Relaxed structures from a DFT study of CH3O adsorbed on Mo/Si-terminated tetragonal MoSi2(110)

They can include metastable forms and reference structures, such as a clean host or a free molecule. Learned potentials proposed many of the starting structures, and made any amorphous part.

A slab (CH3Mo28OSi56), relaxed in rev-vdW-DF2 with the first 42 atoms held:
89
Lattice="12.0174 0 0 -6.0044 10.4182 0 0 0 25" pbc="T T F"
Si 10.746 0.245 6
Mo 8.155 0.744 6
Si 5.564 1.243 6
Si 3.021 1.733 6
Mo 0.43 2.232 6
Si 9.857 2.732 6
Si 7.314 3.222 6
Mo 4.723 3.721 6
Si 2.132 4.22 6
Si -0.411 4.71 6
Mo -3.002 5.209 6
Si 6.424 5.708 6
Si 3.881 6.198 6
Mo 1.29 6.697 6
Si -1.301 7.197 6
Si -3.844 7.686 6
Mo 5.583 8.186 6
Si 2.992 8.685 6
Si 0.449 9.175 6
Mo -2.142 9.674 6
Si -4.733 10.173 6
Mo 0 0 8.274
Si 9.426 0.499 8.274
Si 6.884 0.989 8.274
Mo 4.293 1.488 8.274
Si 1.702 1.988 8.274
Si -0.841 2.477 8.274
Mo 8.585 2.977 8.274
Si 5.994 3.476 8.274
Si 3.451 3.966 8.274
Mo 0.86 4.465 8.274
Si -1.731 4.964 8.274
Si 7.744 5.454 8.274
Mo 5.153 5.953 8.274
Si 2.562 6.452 8.274
Si 0.019 6.942 8.274
Mo -2.572 7.441 8.274
Si 6.854 7.941 8.274
Si 4.312 8.431 8.274
Mo 1.721 8.93 8.274
Si -0.871 9.429 8.274
Si -3.413 9.919 8.274
Mo 8.151 0.741 10.508
Mo 0.427 2.237 10.524
Mo 4.717 3.718 10.507
Si -0.401 4.711 10.549
Mo 9.011 5.203 10.549
Mo 1.304 6.704 10.511
Mo 5.587 8.188 10.523
Mo -2.143 9.672 10.512
Si 10.748 0.246 10.562
Si 5.561 1.24 10.561
Si 3.012 1.73 10.565
Si 9.848 2.729 10.598
Si 7.324 3.216 10.585
Si 2.14 4.223 10.565
Si 6.427 5.7 10.567
Si 3.886 6.201 10.563
Si -1.296 7.202 10.558
Si -3.843 7.681 10.578
Si 2.998 8.689 10.565
Si 0.447 9.175 10.569
Si -4.734 10.174 10.574
Mo 12.005 0.008 12.726
Mo 4.275 1.479 12.706
Mo 0.876 4.494 12.707
Mo 5.165 5.943 12.707
Mo -2.55 7.445 12.715
Mo 1.734 8.951 12.715
Si 9.41 0.54 12.786
Si 6.886 0.99 12.81
Si 1.653 2.012 12.844
Mo 8.56 2.948 12.79
Si 5.93 3.46 12.765
Si 3.476 3.956 12.836
Si -1.637 5.035 12.76
Si 2.553 6.469 12.83
Si 0.069 6.968 12.816
Si 4.331 8.415 12.822
Si -0.891 9.45 12.825
Si -3.383 9.913 12.82
Si -0.813 2.497 12.854
Si 6.836 7.963 12.858
Si 7.718 5.586 12.995
O 8.213 4.56 14.386
H 6.423 4.016 15.356
C 7.453 4.344 15.586
H 7.963 3.564 16.167
H 7.418 5.283 16.16

A slab (CH3Mo28OSi56), relaxed in rev-vdW-DF2 with the first 42 atoms held:
89
Lattice="12.0174 0 0 -6.0044 10.4182 0 0 0 25" pbc="T T F"
Si 10.746 0.245 6
Mo 8.155 0.744 6
Si 5.564 1.243 6
Si 3.021 1.733 6
Mo 0.43 2.232 6
Si 9.857 2.732 6
Si 7.314 3.222 6
Mo 4.723 3.721 6
Si 2.132 4.22 6
Si -0.411 4.71 6
Mo -3.002 5.209 6
Si 6.424 5.708 6
Si 3.881 6.198 6
Mo 1.29 6.697 6
Si -1.301 7.197 6
Si -3.844 7.686 6
Mo 5.583 8.186 6
Si 2.992 8.685 6
Si 0.449 9.175 6
Mo -2.142 9.674 6
Si -4.733 10.173 6
Mo 0 0 8.274
Si 9.426 0.499 8.274
Si 6.884 0.989 8.274
Mo 4.293 1.488 8.274
Si 1.702 1.988 8.274
Si -0.841 2.477 8.274
Mo 8.585 2.977 8.274
Si 5.994 3.476 8.274
Si 3.451 3.966 8.274
Mo 0.86 4.465 8.274
Si -1.731 4.964 8.274
Si 7.744 5.454 8.274
Mo 5.153 5.953 8.274
Si 2.562 6.452 8.274
Si 0.019 6.942 8.274
Mo -2.572 7.441 8.274
Si 6.854 7.941 8.274
Si 4.312 8.431 8.274
Mo 1.721 8.93 8.274
Si -0.871 9.429 8.274
Si -3.413 9.919 8.274
Mo 8.154 0.748 10.516
Mo 0.436 2.253 10.53
Mo 4.721 3.723 10.524
Mo -3.001 5.207 10.525
Mo 1.285 6.676 10.532
Mo 5.581 8.183 10.516
Mo -2.143 9.674 10.514
Si 10.745 0.241 10.563
Si 5.565 1.244 10.568
Si 3.022 1.73 10.557
Si 9.854 2.73 10.559
Si 7.31 3.222 10.576
Si 2.129 4.22 10.572
Si -0.398 4.707 10.596
Si 6.426 5.709 10.576
Si 3.883 6.201 10.556
Si -1.302 7.198 10.559
Si -3.846 7.685 10.569
Si 2.991 8.689 10.564
Si 0.448 9.18 10.562
Si -4.734 10.168 10.562
Mo 0.005 0.008 12.707
Mo 4.28 1.493 12.71
Mo 8.595 2.968 12.716
Mo 5.136 5.962 12.714
Mo -2.565 7.44 12.712
Mo 1.712 8.924 12.707
Si 9.397 0.491 12.833
Si 6.902 0.994 12.828
Si 1.697 1.922 12.804
Si -0.861 2.417 12.797
Si 3.493 3.96 12.802
Si -1.784 4.972 12.804
Si 2.577 6.519 12.794
Si 0.018 7.008 12.809
Si 6.831 7.935 12.829
Si 4.339 8.439 12.835
Si -0.896 9.444 12.831
Si -3.392 9.908 12.831
Si 5.968 3.484 12.864
Mo 0.848 4.467 12.942
Si 7.762 5.449 12.862
O 0.766 4.491 14.855
H -1.009 4.032 15.813
H -0.54 5.762 15.83
C -0.149 4.727 15.888
H 0.345 4.583 16.863

A slab (CH3Mo28OSi56), relaxed in rev-vdW-DF2 with the first 42 atoms held:
89
Lattice="12.0174 0 0 -6.0044 10.4182 0 0 0 25" pbc="T T F"
Si 10.746 0.245 6
Mo 8.155 0.744 6
Si 5.564 1.243 6
Si 3.021 1.733 6
Mo 0.43 2.232 6
Si 9.857 2.732 6
Si 7.314 3.222 6
Mo 4.723 3.721 6
Si 2.132 4.22 6
Si -0.411 4.71 6
Mo -3.002 5.209 6
Si 6.424 5.708 6
Si 3.881 6.198 6
Mo 1.29 6.697 6
Si -1.301 7.197 6
Si -3.844 7.686 6
Mo 5.583 8.186 6
Si 2.992 8.685 6
Si 0.449 9.175 6
Mo -2.142 9.674 6
Si -4.733 10.173 6
Mo 0 0 8.274
Si 9.426 0.499 8.274
Si 6.884 0.989 8.274
Mo 4.293 1.488 8.274
Si 1.702 1.988 8.274
Si -0.841 2.477 8.274
Mo 8.585 2.977 8.274
Si 5.994 3.476 8.274
Si 3.451 3.966 8.274
Mo 0.86 4.465 8.274
Si -1.731 4.964 8.274
Si 7.744 5.454 8.274
Mo 5.153 5.953 8.274
Si 2.562 6.452 8.274
Si 0.019 6.942 8.274
Mo -2.572 7.441 8.274
Si 6.854 7.941 8.274
Si 4.312 8.431 8.274
Mo 1.721 8.93 8.274
Si -0.871 9.429 8.274
Si -3.413 9.919 8.274
Mo 8.155 0.744 10.512
Mo 0.418 2.236 10.52
Mo 4.726 3.715 10.52
Mo 9.009 5.203 10.516
Mo 1.286 6.704 10.516
Mo 5.58 8.188 10.514
Mo -2.136 9.676 10.519
Si 10.747 0.247 10.573
Si 5.563 1.242 10.558
Si 3.011 1.733 10.634
Si 9.857 2.728 10.573
Si 7.308 3.22 10.575
Si 2.121 4.213 10.552
Si -0.413 4.711 10.569
Si 6.421 5.707 10.562
Si 3.877 6.205 10.56
Si -1.301 7.191 10.566
Si -3.849 7.679 10.561
Si 2.989 8.693 10.57
Si 0.442 9.178 10.573
Si -4.738 10.186 10.553
Mo 0.021 0.001 12.718
Mo 8.571 2.964 12.723
Mo 0.876 4.473 12.714
Mo 5.144 5.966 12.708
Mo -2.58 7.42 12.708
Mo 1.708 8.954 12.72
Si -3.413 9.877 12.748
Si 9.406 0.502 12.819
Si 6.86 1.003 12.781
Mo 4.266 1.49 12.795
Si 3.455 4.01 12.751
Si -1.749 4.952 12.81
Si 7.747 5.438 12.818
Si 2.544 6.482 12.814
Si 0.034 6.947 12.832
Si 6.841 7.931 12.815
Si 4.331 8.451 12.823
Si -0.792 2.474 12.863
Si 5.954 3.504 12.859
Si -0.917 9.41 12.855
Si 1.634 2.01 13.135
O 2.735 1.918 14.547
H 2.31 0.026 15.366
C 2.533 1.063 15.68
H 3.456 1.064 16.276
H 1.694 1.448 16.281

A slab (CH3Mo28OSi56), relaxed in rev-vdW-DF2 with the first 42 atoms held:
89
Lattice="12.0174 0 0 -6.0044 10.4182 0 0 0 25" pbc="T T F"
Si 10.746 0.245 6
Mo 8.155 0.744 6
Si 5.564 1.243 6
Si 3.021 1.733 6
Mo 0.43 2.232 6
Si 9.857 2.732 6
Si 7.314 3.222 6
Mo 4.723 3.721 6
Si 2.132 4.22 6
Si -0.411 4.71 6
Mo -3.002 5.209 6
Si 6.424 5.708 6
Si 3.881 6.198 6
Mo 1.29 6.697 6
Si -1.301 7.197 6
Si -3.844 7.686 6
Mo 5.583 8.186 6
Si 2.992 8.685 6
Si 0.449 9.175 6
Mo -2.142 9.674 6
Si -4.733 10.173 6
Mo 0 0 8.274
Si 9.426 0.499 8.274
Si 6.884 0.989 8.274
Mo 4.293 1.488 8.274
Si 1.702 1.988 8.274
Si -0.841 2.477 8.274
Mo 8.585 2.977 8.274
Si 5.994 3.476 8.274
Si 3.451 3.966 8.274
Mo 0.86 4.465 8.274
Si -1.731 4.964 8.274
Si 7.744 5.454 8.274
Mo 5.153 5.953 8.274
Si 2.562 6.452 8.274
Si 0.019 6.942 8.274
Mo -2.572 7.441 8.274
Si 6.854 7.941 8.274
Si 4.312 8.431 8.274
Mo 1.721 8.93 8.274
Si -0.871 9.429 8.274
Si -3.413 9.919 8.274
Mo 8.148 0.748 10.506
Mo 0.433 2.235 10.511
Mo 4.727 3.721 10.515
Mo -2.993 5.202 10.505
Mo 1.288 6.701 10.522
Mo 5.581 8.179 10.542
Mo -2.148 9.677 10.526
Si 10.745 0.251 10.56
Si 5.559 1.243 10.569
Si 3.019 1.734 10.567
Si 9.863 2.727 10.56
Si 7.313 3.222 10.562
Si 2.133 4.221 10.561
Si -0.407 4.712 10.573
Si 6.414 5.71 10.585
Si 3.882 6.197 10.595
Si -1.3 7.199 10.568
Si -3.848 7.678 10.568
Si 2.983 8.688 10.553
Si 0.439 9.178 10.563
Si -4.737 10.165 10.58
Mo 11.997 0.002 12.72
Mo 4.286 1.505 12.722
Mo 8.599 2.973 12.706
Mo 0.881 4.467 12.72
Mo -2.583 7.429 12.708
Mo 1.704 8.953 12.708
Si 9.39 0.503 12.81
Si 6.909 1.006 12.815
Si 1.667 1.987 12.817
Si -0.805 2.501 12.819
Si 5.989 3.468 12.825
Si 3.492 3.995 12.797
Si -1.743 4.959 12.826
Si 7.802 5.429 12.758
Mo 5.172 5.933 12.784
Si 4.263 8.505 12.765
Si -0.911 9.424 12.835
Si 2.542 6.475 12.85
Si 0.054 6.949 12.851
Si -3.389 9.925 12.861
Si 6.91 8.046 13.008
O 6.287 7.102 14.403
H 4.9 8.318 15.421
C 5.727 7.616 15.625
H 5.35 6.758 16.2
H 6.516 8.133 16.191

A slab (CH3Mo28OSi56), relaxed in rev-vdW-DF2 with the first 42 atoms held:
89
Lattice="12.0174 0 0 -6.0044 10.4182 0 0 0 25" pbc="T T F"
Si 10.746 0.245 6
Mo 8.155 0.744 6
Si 5.564 1.243 6
Si 3.021 1.733 6
Mo 0.43 2.232 6
Si 9.857 2.732 6
Si 7.314 3.222 6
Mo 4.723 3.721 6
Si 2.132 4.22 6
Si -0.411 4.71 6
Mo -3.002 5.209 6
Si 6.424 5.708 6
Si 3.881 6.198 6
Mo 1.29 6.697 6
Si -1.301 7.197 6
Si -3.844 7.686 6
Mo 5.583 8.186 6
Si 2.992 8.685 6
Si 0.449 9.175 6
Mo -2.142 9.674 6
Si -4.733 10.173 6
Mo 0 0 8.274
Si 9.426 0.499 8.274
Si 6.884 0.989 8.274
Mo 4.293 1.488 8.274
Si 1.702 1.988 8.274
Si -0.841 2.477 8.274
Mo 8.585 2.977 8.274
Si 5.994 3.476 8.274
Si 3.451 3.966 8.274
Mo 0.86 4.465 8.274
Si -1.731 4.964 8.274
Si 7.744 5.454 8.274
Mo 5.153 5.953 8.274
Si 2.562 6.452 8.274
Si 0.019 6.942 8.274
Mo -2.572 7.441 8.274
Si 6.854 7.941 8.274
Si 4.312 8.431 8.274
Mo 1.721 8.93 8.274
Si -0.871 9.429 8.274
Si -3.413 9.919 8.274
Mo 8.153 0.741 10.516
Mo 0.429 2.232 10.514
Mo 4.722 3.725 10.516
Mo -2.996 5.23 10.531
Mo 1.288 6.699 10.524
Mo 5.584 8.184 10.525
Mo -2.147 9.653 10.532
Si 10.743 0.244 10.569
Si 5.563 1.248 10.564
Si 3.02 1.739 10.562
Si 9.856 2.726 10.563
Si 7.313 3.218 10.563
Si 2.132 4.221 10.568
Si -0.41 4.707 10.557
Si 6.422 5.707 10.559
Si 3.878 6.198 10.576
Si -1.303 7.197 10.572
Si -3.831 7.684 10.596
Si 2.994 8.685 10.576
Si 0.451 9.178 10.556
Si -4.734 10.175 10.559
Mo 4.284 1.482 12.707
Mo 8.59 2.984 12.708
Mo 0.848 4.47 12.71
Mo 5.162 5.945 12.716
Mo 1.704 8.938 12.714
Mo -5.997 10.417 12.712
Si 9.403 0.494 12.829
Si 6.911 0.998 12.835
Si 1.676 2.002 12.831
Si -0.82 2.466 12.831
Si 5.964 3.468 12.833
Si 3.47 3.97 12.828
Si -1.735 4.899 12.804
Si 7.724 5.393 12.797
Si 0.061 6.937 12.802
Si 6.801 7.948 12.803
Si -0.856 9.495 12.794
Si -3.415 9.985 12.809
Si 2.536 6.461 12.864
Mo -2.585 7.443 12.942
Si 4.329 8.426 12.863
O -2.668 7.466 14.855
H 7.605 6.949 15.837
H -4.03 8.7 15.804
C -3.587 7.688 15.888
H -3.082 7.595 16.862
